Relaxed structures from a DFT study of S substituting for Si at the coincidence interface of B20 CoSi(001) with Ta-terminated WC-type TaN(0001)

They can include metastable forms and reference structures, such as a clean host or a free molecule. Learned potentials proposed many of the starting structures, and made any amorphous part.

A slab (Co80N63SSi79Ta84, net moment 2.4 μB), relaxed in r2SCAN with the first 74 atoms held:
307
Lattice="8.7644 0 0 -4.3822 17.5288 0 0 0 33.45" pbc="T T F"
N 7.292 2.448 13.733
N 1.429 2.474 13.706
N 4.379 2.505 13.719
N -0.018 4.941 13.67
N 2.913 4.954 13.697
N 5.825 4.983 13.695
N -1.473 7.415 13.727
N 1.437 7.44 13.696
N 0.001 9.927 13.716
N 5.828 0.007 13.765
N 4.38 7.473 13.751
N 2.921 9.933 13.775
N 5.842 9.959 13.778
N -1.463 12.439 13.833
N 1.44 12.474 13.785
N 0.008 15.025 13.794
N -1.473 17.503 13.765
N 4.363 17.49 13.776
N 4.381 12.469 13.867
N -2.93 14.991 13.857
N 2.909 14.967 13.851
Ta 2.89 1.722 15.095
Ta 7.297 4.138 15.067
Ta 2.886 6.648 15.109
Ta -1.422 9.074 15.103
Ta 0.023 1.628 15.238
Ta 1.437 4.118 15.25
Ta 4.364 4.226 15.189
Ta 0.008 6.552 15.202
Ta 2.894 11.606 15.223
Ta -1.439 14.159 15.224
Ta -0.01 16.723 15.237
Ta 2.881 16.682 15.194
Ta 5.803 1.726 15.277
Ta 5.821 6.644 15.283
Ta 1.441 9.048 15.258
Ta 4.381 9.159 15.267
Ta 0.008 11.543 15.253
Ta 1.414 14.095 15.29
Ta 5.857 11.592 15.386
Ta 4.412 14.145 15.418
Ta -2.922 16.674 15.365
Co 3.571 2.941 17.19
Co 7.95 3.071 17.195
Co 3.635 7.631 17.232
Co -0.873 7.708 17.216
Si 7.155 0.812 17.318
Si 2.756 5.24 17.264
Si 7.116 5.425 17.272
Si 2.671 0.666 17.35
Si 2.774 9.882 17.358
Si -1.777 9.964 17.398
Co 3.743 12.031 17.443
Co -0.918 12.128 17.419
Co -0.904 16.055 17.429
Co 3.705 16.214 17.409
Si 2.769 14.113 17.507
Si 1.381 12.011 17.594
Si -1.949 14.087 17.613
Si 1.373 16.198 17.593
Si 1.377 7.549 17.685
Si 1.378 2.992 17.815
Si 5.741 3.105 17.772
Co 0.522 5.383 17.993
Co 4.878 5.384 18.036
Si 5.742 7.591 17.963
Co 0.504 9.844 18.002
Co 4.888 0.867 18.053
Co 0.491 0.895 18.177
Co 0.541 14.1 18.211
Si -3.023 16.18 18.212
Co 4.858 9.792 18.264
Si 5.747 11.91 18.281
Co 4.791 14.097 18.467
Ta -0.011 1.605 6.521
Ta 2.911 1.606 6.519
Ta 5.832 1.606 6.52
Ta 1.45 4.12 6.5
Ta 4.372 4.12 6.501
Ta 7.293 4.12 6.5
Ta -0.01 6.638 6.503
Ta 2.912 6.638 6.505
Ta 5.832 6.639 6.506
Ta 1.452 9.15 6.526
Ta -1.471 9.15 6.527
Ta 4.373 9.15 6.531
Ta -0.01 16.633 6.549
Ta 5.833 11.65 6.559
Ta -0.009 11.65 6.553
Ta 2.914 11.65 6.557
Ta -1.471 14.141 6.567
Ta 1.452 14.141 6.565
Ta 4.373 14.141 6.571
Ta -2.932 16.632 6.553
Ta 2.912 16.632 6.551
N 1.449 2.449 7.983
N 4.372 2.449 7.983
N 7.293 2.448 7.983
N -0.011 4.961 7.968
N 2.911 4.962 7.969
N 5.832 4.962 7.97
N -1.471 7.473 7.981
N 1.451 7.473 7.98
N 4.373 7.474 7.984
N -0.009 9.979 8.008
N 2.914 9.98 8.012
N 5.833 9.98 8.014
N -1.471 12.477 8.037
N 1.453 12.477 8.035
N 4.374 12.478 8.041
N -2.932 14.971 8.042
N -0.01 14.971 8.037
N 2.914 14.971 8.04
N -1.472 17.47 8.013
N 1.451 17.47 8.013
N 4.372 17.469 8.016
Ta -0.011 1.618 9.41
Ta 2.91 1.619 9.406
Ta 5.832 1.619 9.409
Ta 1.45 4.126 9.386
Ta 4.371 4.127 9.386
Ta 7.293 4.126 9.384
Ta -0.01 6.635 9.389
Ta 2.912 6.636 9.391
Ta 5.832 6.636 9.394
Ta -1.47 9.142 9.415
Ta 1.452 9.142 9.416
Ta 4.373 9.143 9.423
Ta -0.009 11.644 9.446
Ta -2.932 16.642 9.449
Ta -0.01 16.644 9.441
Ta 2.912 16.643 9.445
Ta 2.914 11.645 9.453
Ta 5.834 11.645 9.458
Ta -1.471 14.144 9.465
Ta 1.452 14.144 9.46
Ta 4.374 14.143 9.473
N 7.291 2.449 10.849
N 1.445 2.458 10.848
N 4.374 2.459 10.848
N -0.008 4.959 10.83
N 2.909 4.96 10.833
N 5.829 4.967 10.833
N -1.474 7.462 10.847
N 1.449 7.468 10.844
N 4.375 7.471 10.854
N -0.005 9.97 10.874
N 2.915 9.971 10.885
N 5.831 9.977 10.888
N -1.473 12.474 10.918
N 1.454 12.477 10.909
N 4.378 12.478 10.93
N -2.933 14.976 10.931
N -0.009 14.978 10.913
N 2.916 14.972 10.923
N -1.475 17.476 10.885
N 1.45 17.483 10.885
N 4.374 17.475 10.892
Ta -0.015 1.62 12.31
Ta 2.909 1.627 12.287
Ta 5.83 1.631 12.315
Ta 1.448 4.129 12.283
Ta 4.371 4.137 12.278
Ta 7.288 4.126 12.259
Ta -0.012 6.624 12.279
Ta 2.912 6.63 12.274
Ta 5.829 6.634 12.3
Ta -1.472 9.128 12.297
Ta 1.456 9.131 12.315
Ta 4.377 9.137 12.333
Ta -0.007 11.636 12.345
Ta 2.91 16.648 12.345
Ta -0.01 16.66 12.341
Ta 2.917 11.637 12.357
Ta 5.835 11.64 12.387
Ta -1.467 14.144 12.375
Ta 1.453 14.145 12.37
Ta 4.375 14.142 12.411
Ta -2.934 16.648 12.371
Co 2.653 4.362 19.348
Co 7.027 4.38 19.322
Si 3.551 2.199 19.436
Si 7.912 2.227 19.431
Si 3.537 6.642 19.418
Si -0.83 6.657 19.399
Co -1.705 8.826 19.436
Co 2.611 8.775 19.385
Co 2.619 17.487 19.426
Si -0.798 11.05 19.541
Co -1.684 17.503 19.514
Si 3.512 11.024 19.584
Co 2.609 13.113 19.56
Si -0.813 15.349 19.622
Si 3.485 15.404 19.641
Co -1.71 13.163 19.661
Si 0.514 4.417 20.174
Si 4.903 4.431 20.193
Si 0.511 8.83 20.213
Si 0.512 0.044 20.333
Si 4.908 0.023 20.285
Co 1.411 2.179 20.321
Co 5.783 2.165 20.293
Co 1.393 6.551 20.304
Co 5.797 6.573 20.291
Si 4.909 8.814 20.314
Co 1.401 10.923 20.443
Si 0.52 13.171 20.375
Co 5.796 10.953 20.46
Si 4.895 13.181 20.497
Co -2.977 15.334 20.503
Co 1.389 15.297 20.482
Co 3.61 3.12 21.575
Co 7.961 3.12 21.559
Si 2.718 5.244 21.622
Si 7.093 5.247 21.617
Co -0.756 7.489 21.581
Co 3.584 7.482 21.592
Si 2.714 0.881 21.695
Si 7.08 0.879 21.683
Si -1.647 9.628 21.703
Si 2.709 9.596 21.728
Co 3.559 11.848 21.732
Co -0.771 11.869 21.744
Co -0.772 16.271 21.724
Co 3.569 16.28 21.714
Si -1.665 14.024 21.819
Si 2.702 14.003 21.802
Si 1.335 3.064 22.442
Si 5.73 3.063 22.449
Co 0.468 5.308 22.494
Co 4.851 5.297 22.511
Si 1.362 7.433 22.483
Si 5.718 7.42 22.475
Co 0.462 0.925 22.556
Co 4.856 0.926 22.557
Co 0.461 9.655 22.588
Co 4.849 9.658 22.596
Si 1.339 11.79 22.602
Si 5.726 11.802 22.602
Si -3.057 16.218 22.575
Si 1.338 16.216 22.572
Co 0.471 14.049 22.675
Co 4.839 14.056 22.662
Co 2.652 4.359 23.768
Co 7.041 4.369 23.782
Co -1.718 8.705 23.774
Co 2.655 0.003 23.851
Co 7.035 0.005 23.863
Si 3.545 2.243 23.872
Si 7.924 2.244 23.872
Si -0.829 6.59 23.898
Si 3.559 6.61 23.888
Co 2.659 8.73 23.873
Co -1.724 13.132 23.913
Co 2.637 13.122 23.927
Si -0.848 10.936 24.031
Si 3.545 10.955 23.989
Si -0.848 15.385 23.974
Si 3.538 15.384 23.973
Si 0.519 0.067 24.735
Si 4.906 0.069 24.737
Co 1.412 2.207 24.698
Co 5.795 2.205 24.699
Si 0.533 4.425 24.677
Si 4.917 4.42 24.675
Co 1.423 6.559 24.708
Co 5.803 6.566 24.728
Si 0.508 8.775 24.716
Si 4.993 8.824 24.794
Co 1.405 10.93 24.815
Co 5.786 10.973 24.765
Si 0.526 13.19 24.803
Si 4.9 13.183 24.788
Co 1.413 15.35 24.78
Co -2.981 15.364 24.782
Co 3.55 3.134 25.967
Co 7.936 3.131 25.971
Co -0.804 7.473 26.029
Co 3.569 7.503 26.009
Co -0.834 16.313 26.045
Co 3.54 16.306 26.048
Co -0.806 11.942 26.089
Co 3.539 11.867 26.094
Si 2.673 0.927 26.276
Si 7.055 0.922 26.277
Si 7.051 5.238 26.287
Si 2.671 5.261 26.261
Si -1.701 14.081 26.334
Si 2.673 14.052 26.346
Si 2.665 9.619 26.36
Co 0.492 5.304 26.823
Co 4.848 5.263 26.827
Co 0.32 9.646 26.815
Co 0.487 0.977 26.85
Co 4.869 0.976 26.854
Si 1.314 3.13 26.862
Si 5.7 3.116 26.865
Si 5.629 7.343 26.939
Si 1.357 7.453 26.901
Co 4.946 9.738 26.92
Si 1.327 11.909 26.941
Si 5.722 11.933 26.886
Co 0.491 14.133 26.909
Co 4.864 14.128 26.888
Si -3.075 16.306 26.922
Si 1.308 16.304 26.937
S -1.805 8.849 27.741

A slab (Co80N63SSi79Ta84, net moment 0.4 μB), relaxed in r2SCAN with the first 74 atoms held:
307
Lattice="8.7644 0 0 -4.3822 17.5288 0 0 0 33.45" pbc="T T F"
N 7.292 2.448 13.733
N 1.429 2.474 13.706
N 4.379 2.505 13.719
N -0.018 4.941 13.67
N 2.913 4.954 13.697
N 5.825 4.983 13.695
N -1.473 7.415 13.727
N 1.437 7.44 13.696
N 0.001 9.927 13.716
N 5.828 0.007 13.765
N 4.38 7.473 13.751
N 2.921 9.933 13.775
N 5.842 9.959 13.778
N -1.463 12.439 13.833
N 1.44 12.474 13.785
N 0.008 15.025 13.794
N -1.473 17.503 13.765
N 4.363 17.49 13.776
N 4.381 12.469 13.867
N -2.93 14.991 13.857
N 2.909 14.967 13.851
Ta 2.89 1.722 15.095
Ta 7.297 4.138 15.067
Ta 2.886 6.648 15.109
Ta -1.422 9.074 15.103
Ta 0.023 1.628 15.238
Ta 1.437 4.118 15.25
Ta 4.364 4.226 15.189
Ta 0.008 6.552 15.202
Ta 2.894 11.606 15.223
Ta -1.439 14.159 15.224
Ta -0.01 16.723 15.237
Ta 2.881 16.682 15.194
Ta 5.803 1.726 15.277
Ta 5.821 6.644 15.283
Ta 1.441 9.048 15.258
Ta 4.381 9.159 15.267
Ta 0.008 11.543 15.253
Ta 1.414 14.095 15.29
Ta 5.857 11.592 15.386
Ta 4.412 14.145 15.418
Ta -2.922 16.674 15.365
Co 3.571 2.941 17.19
Co 7.95 3.071 17.195
Co 3.635 7.631 17.232
Co -0.873 7.708 17.216
Si 7.155 0.812 17.318
Si 2.756 5.24 17.264
Si 7.116 5.425 17.272
Si 2.671 0.666 17.35
Si 2.774 9.882 17.358
Si -1.777 9.964 17.398
Co 3.743 12.031 17.443
Co -0.918 12.128 17.419
Co -0.904 16.055 17.429
Co 3.705 16.214 17.409
Si 2.769 14.113 17.507
Si 1.381 12.011 17.594
Si -1.949 14.087 17.613
Si 1.373 16.198 17.593
Si 1.377 7.549 17.685
Si 1.378 2.992 17.815
Si 5.741 3.105 17.772
Co 0.522 5.383 17.993
Co 4.878 5.384 18.036
Si 5.742 7.591 17.963
Co 0.504 9.844 18.002
Co 4.888 0.867 18.053
Co 0.491 0.895 18.177
Co 0.541 14.1 18.211
Si -3.023 16.18 18.212
Co 4.858 9.792 18.264
Si 5.747 11.91 18.281
Co 4.791 14.097 18.467
Ta -0.011 1.605 6.521
Ta 2.911 1.606 6.519
Ta 5.832 1.606 6.52
Ta 1.45 4.12 6.5
Ta 4.372 4.12 6.501
Ta 7.293 4.12 6.5
Ta -0.01 6.638 6.503
Ta 2.912 6.639 6.505
Ta 5.832 6.639 6.506
Ta 1.452 9.15 6.526
Ta -1.471 9.15 6.527
Ta 4.373 9.15 6.531
Ta -0.01 16.633 6.549
Ta 5.833 11.65 6.559
Ta -0.009 11.65 6.553
Ta 2.914 11.65 6.557
Ta -1.471 14.141 6.567
Ta 1.452 14.141 6.565
Ta 4.373 14.141 6.571
Ta -2.932 16.632 6.553
Ta 2.912 16.632 6.551
N 1.449 2.449 7.983
N 4.372 2.449 7.983
N 7.293 2.448 7.983
N -0.011 4.961 7.968
N 2.911 4.962 7.969
N 5.832 4.962 7.97
N -1.471 7.473 7.981
N 1.451 7.473 7.98
N 4.373 7.474 7.984
N -0.009 9.979 8.008
N 2.914 9.98 8.012
N 5.833 9.98 8.014
N -1.471 12.477 8.037
N 1.453 12.477 8.035
N 4.374 12.478 8.041
N -2.932 14.971 8.042
N -0.01 14.971 8.037
N 2.914 14.971 8.04
N -1.472 17.47 8.013
N 1.451 17.47 8.013
N 4.372 17.469 8.015
Ta -0.011 1.618 9.41
Ta 2.91 1.619 9.406
Ta 5.832 1.619 9.409
Ta 1.45 4.126 9.386
Ta 4.371 4.127 9.386
Ta 7.293 4.126 9.384
Ta -0.01 6.635 9.389
Ta 2.912 6.636 9.391
Ta 5.832 6.636 9.394
Ta -1.47 9.142 9.415
Ta 1.452 9.142 9.416
Ta 4.373 9.143 9.423
Ta -0.009 11.644 9.446
Ta -2.932 16.642 9.449
Ta -0.01 16.644 9.441
Ta 2.912 16.643 9.445
Ta 2.914 11.645 9.453
Ta 5.834 11.645 9.458
Ta -1.471 14.144 9.464
Ta 1.452 14.144 9.46
Ta 4.374 14.143 9.473
N 7.291 2.449 10.849
N 1.445 2.458 10.848
N 4.374 2.459 10.848
N -0.008 4.959 10.83
N 2.909 4.96 10.833
N 5.829 4.967 10.833
N -1.474 7.462 10.847
N 1.449 7.468 10.844
N 4.375 7.471 10.854
N -0.005 9.97 10.874
N 2.915 9.971 10.885
N 5.831 9.977 10.888
N -1.473 12.474 10.918
N 1.453 12.477 10.909
N 4.378 12.478 10.93
N -2.933 14.976 10.931
N -0.009 14.978 10.913
N 2.916 14.972 10.923
N -1.475 17.475 10.885
N 1.45 17.483 10.885
N 4.374 17.475 10.892
Ta -0.015 1.62 12.31
Ta 2.909 1.627 12.287
Ta 5.83 1.631 12.315
Ta 1.448 4.129 12.283
Ta 4.371 4.137 12.278
Ta 7.288 4.126 12.259
Ta -0.012 6.624 12.279
Ta 2.912 6.63 12.274
Ta 5.829 6.634 12.3
Ta -1.472 9.127 12.297
Ta 1.456 9.131 12.315
Ta 4.377 9.137 12.333
Ta -0.007 11.636 12.345
Ta 2.91 16.648 12.345
Ta -0.01 16.66 12.341
Ta 2.917 11.637 12.357
Ta 5.835 11.64 12.387
Ta -1.467 14.144 12.375
Ta 1.453 14.145 12.37
Ta 4.375 14.142 12.411
Ta -2.934 16.648 12.371
Co 2.654 4.357 19.344
Co 7.029 4.378 19.319
Si 3.553 2.194 19.437
Si 7.911 2.223 19.431
Si 3.535 6.642 19.412
Si -0.826 6.658 19.396
Co -1.702 8.827 19.433
Co 2.61 8.779 19.384
Co 2.618 17.484 19.427
Si -0.8 11.052 19.538
Co -1.681 17.499 19.518
Si 3.517 11.029 19.582
Co 2.608 13.116 19.561
Si -0.811 15.351 19.628
Si 3.485 15.403 19.648
Co -1.712 13.168 19.662
Si 0.515 4.415 20.169
Si 4.904 4.424 20.188
Si 0.512 8.831 20.217
Si 0.511 0.041 20.335
Si 4.908 0.016 20.292
Co 1.411 2.174 20.32
Co 5.784 2.157 20.295
Co 1.396 6.553 20.291
Co 5.795 6.572 20.279
Si 4.909 8.815 20.308
Co 1.403 10.932 20.438
Si 0.521 13.18 20.376
Co 5.798 10.952 20.458
Si 4.896 13.186 20.5
Co -2.975 15.336 20.509
Co 1.388 15.298 20.494
Co 3.606 3.116 21.573
Co 7.962 3.116 21.555
Si 2.717 5.24 21.609
Si 7.095 5.245 21.602
Co -0.769 7.484 21.574
Co 3.586 7.479 21.582
Si 2.716 0.878 21.699
Si 7.077 0.873 21.688
Si -1.646 9.622 21.703
Si 2.708 9.601 21.712
Co -0.763 11.872 21.731
Co 3.553 11.857 21.733
Co -0.767 16.267 21.748
Co 3.567 16.277 21.724
Si -1.662 14.028 21.825
Si 2.7 14.007 21.823
Si 1.338 3.066 22.437
Si 5.726 3.061 22.442
Co 0.466 0.931 22.549
Co 0.471 5.3 22.478
Co 4.853 5.293 22.488
Si 1.354 7.43 22.46
Si 5.73 7.418 22.454
Co 4.848 0.916 22.576
Co 0.468 9.655 22.581
Co 4.848 9.656 22.581
Si 1.344 11.802 22.605
Si 5.723 11.799 22.592
Si -3.061 16.21 22.592
Si 1.339 16.205 22.601
Co 4.834 14.044 22.677
Co 0.473 14.054 22.692
Co 2.652 4.367 23.765
Co 7.042 4.372 23.765
Co -1.722 8.71 23.805
Co 2.659 8.724 23.838
Co 2.657 0.007 23.856
Co 7.029 0.012 23.871
Si 3.541 2.25 23.876
Si 7.923 2.246 23.867
Si -0.826 6.59 23.863
Si 3.55 6.595 23.863
Co -1.726 13.11 23.887
Si -0.827 10.97 23.96
Si 3.548 10.976 23.976
Co 2.625 13.128 23.958
Si -0.874 15.34 24.048
Si 3.535 15.38 23.994
Si 0.498 0.078 24.713
Co 1.408 2.215 24.697
Co 5.797 2.221 24.694
Si 0.531 4.432 24.663
Si 4.919 4.435 24.663
Co 1.415 6.563 24.689
Co 5.8 6.566 24.686
Si 0.543 8.787 24.722
Si 4.916 8.773 24.714
Si 4.908 0.074 24.755
Co 1.419 10.941 24.802
Co 5.803 10.899 24.757
Si 4.988 13.196 24.84
Co 1.418 15.334 24.827
Co -3.014 15.4 24.778
Si 0.457 13.196 24.855
Co 3.559 3.162 25.964
Co 7.938 3.153 25.96
Co -0.821 7.485 25.975
Co 3.554 7.477 25.983
Co -0.842 11.767 26.072
Co 3.576 11.888 26.075
Co 3.562 16.298 26.076
Co -0.841 16.355 26.064
Si 2.678 5.279 26.248
Si 7.062 5.276 26.241
Si 7.064 0.938 26.279
Si 2.685 0.978 26.293
Si -1.704 9.59 26.314
Si 2.689 9.621 26.287
Si 2.717 14.045 26.384
Co 0.489 1.005 26.848
Co 0.49 5.327 26.811
Co 4.877 5.33 26.808
Co 4.884 1.022 26.855
Si 1.318 3.152 26.856
Si 5.708 3.161 26.855
Si 1.324 7.471 26.876
Si 5.699 7.471 26.874
Co 0.505 9.671 26.873
Co 4.867 9.653 26.855
Si 5.734 11.79 26.936
Si 1.295 11.9 26.945
Co 5.04 14.055 26.939
Si -3.046 16.394 26.881
Si 1.364 16.366 26.934
Co 0.451 14.139 26.958
S -1.689 14.93 27.819
